Relaxed structures from a DFT study of Ni on Ga's site at the threading edge (a-type) dislocation in GaN (P63mc)

They can include metastable forms and reference structures, such as a clean host or a free molecule. Learned potentials proposed many of the starting structures, and made any amorphous part.

The defect in the perfect supercell (Ga335N336Ni, charge -1, net moment 2 μB), relaxed in r2SCAN:
672
Lattice="17.5099 -19.2996 0 20.6935 19.2996 0 0 0 10.3674" pbc="T T T"
N 15.916 -14.698 1.942
N 19.103 -14.698 1.942
N 22.286 -14.703 1.944
N 11.141 -11.946 1.948
N 14.323 -11.942 1.947
N 17.51 -11.942 1.942
N 20.697 -11.941 1.947
N 23.878 -11.946 1.948
N 9.55 -9.19 1.949
N 12.732 -9.187 1.949
N 15.917 -9.187 1.947
N 19.102 -9.187 1.947
N 22.287 -9.187 1.949
N 25.47 -9.189 1.95
N 7.958 -6.434 1.95
N 11.141 -6.431 1.95
N 14.325 -6.431 1.949
N 17.51 -6.431 1.949
N 20.694 -6.431 1.95
N 6.367 -3.677 1.948
N 9.55 -3.676 1.95
N 28.653 -3.677 1.95
N 31.836 -3.678 1.949
N 1.594 -0.929 1.946
N 4.775 -0.921 1.945
N 7.958 -0.919 1.948
N 11.142 -0.919 1.95
N 30.245 -0.92 1.949
N 33.428 -0.921 1.945
N 36.61 -0.929 1.946
N 3.184 1.837 1.943
N 6.368 1.838 1.947
N 9.551 1.838 1.949
N 28.652 1.837 1.949
N 31.835 1.838 1.947
N 35.019 1.836 1.943
N 7.959 4.596 1.948
N 30.244 4.595 1.948
N 33.427 4.596 1.944
N 9.551 7.352 1.95
N 28.652 7.351 1.949
N 27.061 10.107 1.95
N 19.101 12.861 1.949
N 22.285 12.861 1.949
N 25.469 12.863 1.95
N 17.508 15.617 1.949
N 20.693 15.616 1.947
N 23.878 15.617 1.948
N 17.51 -17.47 1.971
N 23.878 -6.431 1.95
N 27.061 -6.433 1.95
N 30.244 -6.434 1.95
N 12.734 -3.675 1.95
N 15.918 -3.675 1.95
N 19.102 -3.675 1.95
N 22.286 -3.675 1.951
N 25.47 -3.675 1.95
N 14.326 -0.919 1.951
N 17.51 -0.919 1.951
N 20.694 -0.919 1.951
N 23.878 -0.919 1.951
N 27.061 -0.919 1.95
N 12.734 1.838 1.95
N 15.918 1.838 1.951
N 19.102 1.837 1.951
N 22.285 1.837 1.951
N 25.469 1.837 1.951
N 11.142 4.595 1.95
N 14.326 4.594 1.951
N 17.51 4.594 1.951
N 20.694 4.593 1.951
N 23.877 4.594 1.951
N 27.061 4.594 1.95
N 19.101 7.349 1.951
N 22.285 7.35 1.951
N 12.734 7.351 1.951
N 15.918 7.35 1.951
N 25.469 7.35 1.95
N 11.143 10.109 1.95
N 14.326 10.107 1.951
N 17.509 10.106 1.951
N 20.693 10.105 1.95
N 23.877 10.106 1.95
N 15.917 12.862 1.95
Ga 14.334 -15.629 2.575
Ga 17.51 -15.648 2.563
Ga 20.685 -15.628 2.575
Ga 12.737 -12.869 2.584
Ga 15.92 -12.87 2.579
Ga 19.1 -12.87 2.579
Ga 22.282 -12.869 2.584
Ga 11.143 -10.11 2.587
Ga 14.326 -10.11 2.586
Ga 17.51 -10.112 2.584
Ga 20.693 -10.11 2.586
Ga 23.876 -10.11 2.587
Ga 27.06 -10.11 2.588
Ga 9.55 -7.352 2.588
Ga 12.733 -7.352 2.588
Ga 15.917 -7.353 2.587
Ga 19.101 -7.353 2.587
Ga 22.286 -7.352 2.588
Ga 25.469 -7.352 2.588
Ga 28.653 -7.352 2.589
Ga 4.773 -4.595 2.587
Ga 7.956 -4.594 2.588
Ga 11.14 -4.594 2.588
Ga 14.325 -4.595 2.588
Ga 17.509 -4.595 2.588
Ga 20.694 -4.595 2.589
Ga 23.878 -4.595 2.589
Ga 27.063 -4.595 2.589
Ga 30.247 -4.594 2.588
Ga 3.178 -1.837 2.582
Ga 6.361 -1.836 2.585
Ga 9.547 -1.837 2.588
Ga 12.732 -1.838 2.589
Ga 15.917 -1.838 2.589
Ga 19.102 -1.838 2.589
Ga 22.286 -1.838 2.589
Ga 25.471 -1.838 2.589
Ga 28.656 -1.837 2.588
Ga 31.842 -1.836 2.586
Ga 35.026 -1.837 2.583
Ga 1.571 0.923 2.567
Ga 4.765 0.92 2.581
Ga 7.953 0.92 2.587
Ga 11.139 0.919 2.588
Ga 14.324 0.919 2.589
Ga 17.509 0.919 2.59
Ga 20.694 0.919 2.59
Ga 23.879 0.919 2.589
Ga 27.064 0.919 2.588
Ga 30.25 0.919 2.587
Ga 33.438 0.92 2.581
Ga 36.633 0.924 2.567
Ga 6.361 3.675 2.584
Ga 9.547 3.676 2.587
Ga 12.732 3.676 2.589
Ga 15.917 3.675 2.59
Ga 19.102 3.675 2.59
Ga 22.286 3.676 2.59
Ga 25.471 3.676 2.589
Ga 28.656 3.675 2.587
Ga 31.842 3.675 2.584
Ga 7.956 6.432 2.587
Ga 11.141 6.432 2.588
Ga 14.325 6.432 2.589
Ga 17.509 6.432 2.59
Ga 20.694 6.432 2.59
Ga 23.878 6.432 2.589
Ga 27.063 6.432 2.588
Ga 30.247 6.432 2.587
Ga 12.734 9.189 2.589
Ga 15.918 9.189 2.589
Ga 19.102 9.19 2.589
Ga 22.286 9.19 2.589
Ga 25.47 9.189 2.589
Ga 28.653 9.189 2.588
Ga 14.327 11.947 2.589
Ga 17.511 11.947 2.588
Ga 20.694 11.947 2.588
Ga 23.877 11.947 2.588
Ga 27.06 11.947 2.588
Ga 15.92 14.704 2.587
Ga 19.103 14.705 2.586
Ga 22.284 14.705 2.586
Ga 20.694 17.465 2.58
N 14.325 -15.624 4.53
N 17.51 -15.618 4.532
N 20.695 -15.624 4.53
N 12.734 -12.866 4.537
N 15.917 -12.86 4.533
N 19.103 -12.86 4.533
N 22.286 -12.865 4.538
N 11.142 -10.109 4.54
N 14.325 -10.105 4.539
N 17.51 -10.106 4.538
N 20.695 -10.105 4.539
N 23.878 -10.108 4.54
N 27.061 -10.109 4.542
N 9.55 -7.352 4.541
N 25.47 -7.351 4.542
N 28.653 -7.353 4.542
N 12.733 -7.35 4.541
N 15.918 -7.349 4.54
N 19.102 -7.349 4.541
N 22.286 -7.35 4.541
N 4.776 -4.598 4.541
N 7.959 -4.596 4.541
N 11.142 -4.594 4.542
N 14.326 -4.593 4.542
N 17.51 -4.593 4.542
N 20.694 -4.593 4.542
N 23.878 -4.594 4.542
N 27.061 -4.595 4.542
N 30.244 -4.596 4.542
N 3.185 -1.843 4.537
N 6.367 -1.839 4.54
N 9.55 -1.838 4.541
N 12.734 -1.837 4.542
N 15.918 -1.837 4.543
N 19.102 -1.837 4.543
N 22.286 -1.837 4.543
N 25.47 -1.838 4.542
N 28.653 -1.838 4.542
N 31.836 -1.84 4.54
N 35.018 -1.843 4.537
N 1.596 0.914 4.536
N 4.776 0.918 4.536
N 7.959 0.919 4.54
N 11.142 0.919 4.542
N 14.326 0.919 4.543
N 17.51 0.919 4.543
N 20.694 0.919 4.543
N 23.877 0.919 4.543
N 27.061 0.919 4.542
N 30.244 0.918 4.54
N 33.427 0.917 4.536
N 36.608 0.914 4.536
N 6.367 3.676 4.538
N 9.55 3.676 4.541
N 12.734 3.676 4.542
N 15.918 3.675 4.543
N 19.102 3.675 4.543
N 22.285 3.675 4.543
N 25.469 3.675 4.542
N 28.653 3.676 4.541
N 31.836 3.676 4.538
N 7.959 6.434 4.54
N 11.142 6.433 4.542
N 14.326 6.432 4.543
N 17.51 6.432 4.543
N 20.693 6.431 4.543
N 23.877 6.432 4.543
N 27.061 6.432 4.542
N 30.244 6.433 4.54
N 12.734 9.189 4.542
N 15.918 9.188 4.543
N 19.101 9.188 4.543
N 22.285 9.188 4.542
N 25.469 9.188 4.542
N 28.652 9.189 4.541
N 14.326 11.945 4.542
N 17.509 11.944 4.542
N 20.693 11.944 4.542
N 23.877 11.944 4.541
N 27.061 11.945 4.542
N 15.917 14.701 4.541
N 19.101 14.7 4.54
N 22.285 14.7 4.54
N 20.693 17.456 4.535
Ga 17.51 -17.462 5.171
Ga 15.921 -14.706 5.167
Ga 19.099 -14.706 5.167
Ga 22.278 -14.708 5.175
Ga 17.51 -11.95 5.175
Ga 11.146 -11.949 5.178
Ga 14.328 -11.949 5.175
Ga 20.691 -11.949 5.176
Ga 23.874 -11.949 5.178
Ga 9.551 -9.191 5.179
Ga 12.735 -9.19 5.179
Ga 15.918 -9.192 5.178
Ga 19.101 -9.192 5.178
Ga 22.285 -9.191 5.179
Ga 25.468 -9.191 5.18
Ga 7.958 -6.433 5.18
Ga 11.141 -6.433 5.18
Ga 14.326 -6.433 5.179
Ga 17.509 -6.434 5.179
Ga 20.693 -6.434 5.18
Ga 23.878 -6.433 5.18
Ga 27.061 -6.433 5.181
Ga 30.245 -6.433 5.18
Ga 6.364 -3.675 5.179
Ga 9.548 -3.675 5.18
Ga 12.733 -3.676 5.18
Ga 15.917 -3.676 5.181
Ga 19.101 -3.676 5.181
Ga 22.286 -3.676 5.181
Ga 25.471 -3.676 5.181
Ga 28.655 -3.676 5.18
Ga 31.839 -3.675 5.179
Ga 1.59 -0.916 5.175
Ga 4.769 -0.917 5.178
Ga 7.954 -0.918 5.179
Ga 11.139 -0.919 5.18
Ga 14.324 -0.919 5.181
Ga 17.509 -0.919 5.181
Ga 20.694 -0.919 5.181
Ga 23.879 -0.919 5.181
Ga 27.064 -0.919 5.18
Ga 30.249 -0.919 5.179
Ga 33.434 -0.918 5.178
Ga 36.614 -0.916 5.175
Ga 3.175 1.836 5.174
Ga 6.36 1.837 5.177
Ga 9.546 1.837 5.179
Ga 12.732 1.838 5.181
Ga 15.917 1.838 5.181
Ga 19.102 1.837 5.182
Ga 22.286 1.838 5.181
Ga 25.471 1.837 5.181
Ga 28.657 1.837 5.18
Ga 31.843 1.837 5.177
Ga 35.028 1.836 5.174
Ga 7.954 4.594 5.178
Ga 11.139 4.594 5.18
Ga 14.325 4.594 5.181
Ga 17.509 4.594 5.182
Ga 20.694 4.594 5.182
Ga 23.879 4.594 5.181
Ga 27.064 4.594 5.18
Ga 30.249 4.593 5.178
Ga 33.435 4.592 5.175
Ga 9.548 7.351 5.18
Ga 12.733 7.351 5.181
Ga 15.917 7.351 5.181
Ga 19.102 7.352 5.181
Ga 22.286 7.352 5.181
Ga 25.47 7.351 5.181
Ga 28.655 7.351 5.18
Ga 11.142 10.109 5.181
Ga 14.326 10.109 5.181
Ga 17.51 10.109 5.181
Ga 20.694 10.109 5.181
Ga 23.877 10.109 5.181
Ga 27.061 10.109 5.18
Ga 15.919 12.867 5.18
Ga 19.102 12.868 5.18
Ga 22.285 12.867 5.18
Ga 25.468 12.867 5.18
Ga 17.512 15.626 5.178
Ga 20.694 15.627 5.178
Ga 23.875 15.626 5.178
N 17.51 -17.456 7.126
N 15.909 -14.696 7.114
N 19.11 -14.696 7.114
N 22.287 -14.703 7.128
N 11.141 -11.946 7.131
N 14.323 -11.942 7.128
N 17.51 -11.944 7.128
N 20.696 -11.942 7.128
N 23.878 -11.945 7.131
N 9.55 -9.19 7.133
N 12.732 -9.187 7.132
N 15.917 -9.187 7.131
N 19.102 -9.187 7.131
N 22.287 -9.187 7.132
N 25.47 -9.189 7.133
N 7.958 -6.433 7.133
N 11.141 -6.431 7.133
N 14.325 -6.431 7.133
N 17.51 -6.431 7.133
N 20.694 -6.431 7.133
N 23.878 -6.431 7.133
N 27.061 -6.433 7.134
N 30.244 -6.434 7.134
N 6.367 -3.677 7.132
N 9.55 -3.675 7.133
N 12.734 -3.675 7.134
N 15.918 -3.675 7.134
N 19.102 -3.675 7.134
N 22.286 -3.675 7.134
N 25.47 -3.675 7.134
N 28.653 -3.676 7.134
N 31.836 -3.677 7.133
N 1.59 -0.926 7.123
N 4.774 -0.92 7.13
N 7.958 -0.919 7.132
N 11.142 -0.919 7.134
N 14.326 -0.919 7.134
N 17.51 -0.919 7.135
N 20.694 -0.919 7.135
N 23.878 -0.919 7.135
N 27.062 -0.919 7.134
N 30.245 -0.92 7.132
N 33.43 -0.92 7.131
N 36.613 -0.926 7.123
N 3.184 1.84 7.124
N 6.367 1.838 7.13
N 9.55 1.838 7.133
N 12.734 1.838 7.134
N 15.918 1.838 7.135
N 19.102 1.837 7.135
N 22.285 1.837 7.135
N 25.469 1.837 7.134
N 28.653 1.837 7.133
N 31.836 1.838 7.13
N 35.019 1.839 7.124
N 7.959 4.596 7.132
N 11.142 4.595 7.134
N 14.326 4.594 7.135
N 17.51 4.594 7.135
N 20.694 4.593 7.135
N 23.877 4.594 7.135
N 27.061 4.594 7.134
N 30.244 4.595 7.132
N 33.426 4.597 7.128
N 19.102 7.35 7.135
N 22.285 7.35 7.135
N 9.551 7.352 7.133
N 12.734 7.351 7.134
N 15.918 7.35 7.135
N 25.469 7.35 7.134
N 28.652 7.352 7.133
N 11.143 10.109 7.134
N 14.326 10.107 7.134
N 17.509 10.106 7.134
N 20.693 10.106 7.134
N 23.877 10.106 7.134
N 27.061 10.108 7.133
N 15.917 12.863 7.133
N 19.101 12.862 7.133
N 22.285 12.862 7.133
N 25.469 12.863 7.133
N 17.509 15.619 7.131
N 20.693 15.617 7.13
N 23.877 15.619 7.131
Ga 14.333 -15.626 7.767
Ga 17.51 -15.611 7.771
Ga 20.686 -15.626 7.767
Ga 12.737 -12.868 7.768
Ga 15.917 -12.869 7.769
Ga 19.102 -12.869 7.769
Ga 22.282 -12.868 7.768
Ga 11.143 -10.11 7.771
Ga 14.325 -10.11 7.769
Ga 17.51 -10.112 7.769
Ga 20.694 -10.11 7.769
Ga 23.876 -10.11 7.771
Ga 27.06 -10.11 7.772
Ga 9.55 -7.352 7.772
Ga 12.733 -7.352 7.771
Ga 15.917 -7.353 7.771
Ga 19.101 -7.353 7.771
Ga 22.286 -7.352 7.771
Ga 25.47 -7.352 7.772
Ga 28.654 -7.352 7.772
Ga 4.772 -4.594 7.771
Ga 7.956 -4.594 7.772
Ga 11.14 -4.594 7.772
Ga 14.325 -4.595 7.772
Ga 17.509 -4.595 7.772
Ga 20.694 -4.595 7.772
Ga 23.879 -4.595 7.772
Ga 27.063 -4.595 7.772
Ga 30.248 -4.594 7.772
Ga 3.175 -1.836 7.774
Ga 6.36 -1.836 7.771
Ga 9.546 -1.837 7.772
Ga 12.732 -1.838 7.772
Ga 15.917 -1.838 7.773
Ga 19.102 -1.838 7.773
Ga 22.286 -1.838 7.773
Ga 25.471 -1.838 7.773
Ga 28.657 -1.837 7.772
Ga 31.843 -1.836 7.771
Ga 35.028 -1.836 7.774
Ga 1.584 0.918 7.788
Ga 4.765 0.922 7.772
Ga 7.953 0.92 7.771
Ga 11.139 0.919 7.772
Ga 14.324 0.919 7.773
Ga 17.509 0.919 7.773
Ga 20.694 0.919 7.773
Ga 23.879 0.919 7.773
Ga 27.064 0.919 7.772
Ga 30.25 0.92 7.771
Ga 33.438 0.922 7.772
Ga 36.619 0.918 7.788
Ga 6.362 3.675 7.769
Ga 9.547 3.676 7.771
Ga 12.732 3.676 7.773
Ga 15.917 3.675 7.773
Ga 19.102 3.675 7.774
Ga 22.286 3.676 7.773
Ga 25.471 3.676 7.773
Ga 28.656 3.675 7.771
Ga 31.842 3.675 7.769
Ga 7.956 6.432 7.771
Ga 11.141 6.432 7.772
Ga 14.325 6.432 7.773
Ga 17.509 6.432 7.773
Ga 20.694 6.432 7.773
Ga 23.878 6.432 7.773
Ga 27.063 6.432 7.772
Ga 30.247 6.432 7.77
Ga 12.734 9.19 7.773
Ga 15.918 9.19 7.773
Ga 19.102 9.19 7.773
Ga 22.286 9.19 7.773
Ga 25.469 9.189 7.772
Ga 28.653 9.189 7.772
Ga 14.327 11.947 7.772
Ga 17.511 11.947 7.772
Ga 20.694 11.947 7.772
Ga 23.877 11.947 7.772
Ga 27.06 11.947 7.772
Ga 15.921 14.705 7.771
Ga 19.103 14.705 7.771
Ga 22.284 14.705 7.771
Ga 20.694 17.464 7.77
N 14.326 -15.621 9.718
N 20.693 -15.621 9.718
N 17.509 -15.503 9.682
N 12.731 -12.864 9.722
N 22.289 -12.863 9.722
N 15.903 -12.838 9.719
N 19.116 -12.838 9.719
N 11.141 -10.108 9.724
N 14.32 -10.097 9.722
N 17.51 -10.1 9.722
N 20.699 -10.097 9.722
N 23.879 -10.107 9.724
N 27.062 -10.109 9.725
N 9.55 -7.352 9.725
N 25.47 -7.351 9.726
N 28.653 -7.353 9.726
N 12.732 -7.347 9.724
N 15.917 -7.347 9.724
N 19.102 -7.347 9.724
N 22.288 -7.347 9.725
N 4.778 -4.603 9.724
N 7.959 -4.596 9.725
N 11.141 -4.593 9.725
N 14.325 -4.592 9.725
N 17.51 -4.592 9.726
N 20.694 -4.592 9.726
N 23.878 -4.593 9.726
N 27.061 -4.595 9.726
N 30.244 -4.597 9.725
N 3.189 -1.857 9.723
N 35.014 -1.856 9.723
N 6.368 -1.839 9.724
N 9.55 -1.837 9.725
N 12.734 -1.837 9.726
N 15.918 -1.837 9.726
N 19.102 -1.837 9.726
N 22.286 -1.837 9.726
N 25.47 -1.837 9.726
N 28.653 -1.838 9.725
N 31.835 -1.84 9.724
N 1.625 0.878 9.711
N 4.782 0.92 9.722
N 7.961 0.92 9.724
N 11.143 0.919 9.725
N 14.326 0.919 9.726
N 17.51 0.919 9.727
N 20.693 0.919 9.727
N 23.877 0.919 9.726
N 27.06 0.919 9.726
N 30.242 0.919 9.724
N 33.421 0.92 9.722
N 36.579 0.879 9.711
N 6.368 3.678 9.722
N 9.551 3.676 9.725
N 12.734 3.676 9.726
N 15.918 3.675 9.727
N 19.102 3.675 9.727
N 22.285 3.675 9.727
N 25.469 3.675 9.726
N 28.652 3.676 9.725
N 31.835 3.677 9.722
N 7.961 6.434 9.724
N 11.143 6.433 9.726
N 14.326 6.432 9.726
N 17.509 6.431 9.727
N 20.693 6.431 9.727
N 23.877 6.431 9.726
N 27.06 6.432 9.725
N 30.243 6.433 9.724
N 12.734 9.188 9.726
N 15.917 9.187 9.726
N 19.101 9.187 9.726
N 22.285 9.187 9.726
N 25.469 9.188 9.726
N 28.652 9.189 9.725
N 14.325 11.943 9.726
N 17.509 11.942 9.725
N 20.693 11.941 9.725
N 23.878 11.942 9.725
N 27.062 11.944 9.725
N 15.915 14.696 9.724
N 19.101 14.695 9.724
N 22.286 14.695 9.723
N 20.693 17.447 9.72
Ni 17.51 -17.407 10.321
Ga 15.926 -14.694 10.351
Ga 19.093 -14.695 10.351
Ga 22.276 -14.708 10.358
Ga 11.144 -11.949 10.361
Ga 14.322 -11.939 10.36
Ga 17.51 -11.948 10.353
Ga 20.698 -11.939 10.36
Ga 23.876 -11.949 10.362
Ga 9.551 -9.191 10.363
Ga 12.732 -9.186 10.362
Ga 15.917 -9.19 10.361
Ga 19.102 -9.19 10.361
Ga 22.287 -9.187 10.363
Ga 25.469 -9.19 10.363
Ga 7.958 -6.433 10.363
Ga 11.14 -6.431 10.363
Ga 14.325 -6.432 10.363
Ga 17.509 -6.433 10.363
Ga 20.694 -6.433 10.363
Ga 23.879 -6.431 10.364
Ga 27.062 -6.433 10.364
Ga 30.245 -6.433 10.364
Ga 6.364 -3.675 10.362
Ga 9.548 -3.675 10.363
Ga 12.732 -3.675 10.364
Ga 15.917 -3.676 10.364
Ga 19.102 -3.676 10.364
Ga 22.286 -3.676 10.364
Ga 25.471 -3.675 10.364
Ga 28.655 -3.675 10.364
Ga 31.84 -3.675 10.362
Ga 1.585 -0.908 10.357
Ga 4.765 -0.917 10.357
Ga 7.954 -0.918 10.362
Ga 11.139 -0.919 10.364
Ga 14.324 -0.919 10.365
Ga 17.509 -0.919 10.365
Ga 20.694 -0.919 10.365
Ga 23.879 -0.919 10.365
Ga 27.064 -0.919 10.364
Ga 30.249 -0.918 10.362
Ga 33.438 -0.917 10.357
Ga 36.618 -0.908 10.357
Ga 3.156 1.827 10.353
Ga 6.361 1.837 10.361
Ga 9.547 1.838 10.363
Ga 12.732 1.838 10.364
Ga 15.917 1.838 10.365
Ga 19.102 1.837 10.365
Ga 22.286 1.838 10.365
Ga 25.471 1.838 10.364
Ga 28.656 1.838 10.363
Ga 31.843 1.837 10.361
Ga 35.047 1.828 10.353
Ga 7.954 4.594 10.362
Ga 11.14 4.594 10.364
Ga 14.325 4.594 10.365
Ga 17.509 4.594 10.365
Ga 20.694 4.594 10.365
Ga 23.879 4.594 10.365
Ga 27.063 4.594 10.364
Ga 30.249 4.594 10.362
Ga 33.437 4.591 10.358
Ga 9.549 7.351 10.363
Ga 12.733 7.351 10.365
Ga 15.917 7.351 10.365
Ga 19.102 7.351 10.365
Ga 22.286 7.351 10.365
Ga 25.47 7.351 10.364
Ga 28.654 7.351 10.363
Ga 11.142 10.109 10.364
Ga 14.326 10.108 10.365
Ga 17.51 10.108 10.365
Ga 20.694 10.108 10.364
Ga 23.877 10.108 10.364
Ga 27.061 10.108 10.364
Ga 15.918 12.864 10.364
Ga 19.102 12.865 10.363
Ga 22.285 12.865 10.363
Ga 25.469 12.864 10.363
Ga 17.51 15.621 10.362
Ga 20.694 15.624 10.36
Ga 23.877 15.62 10.362
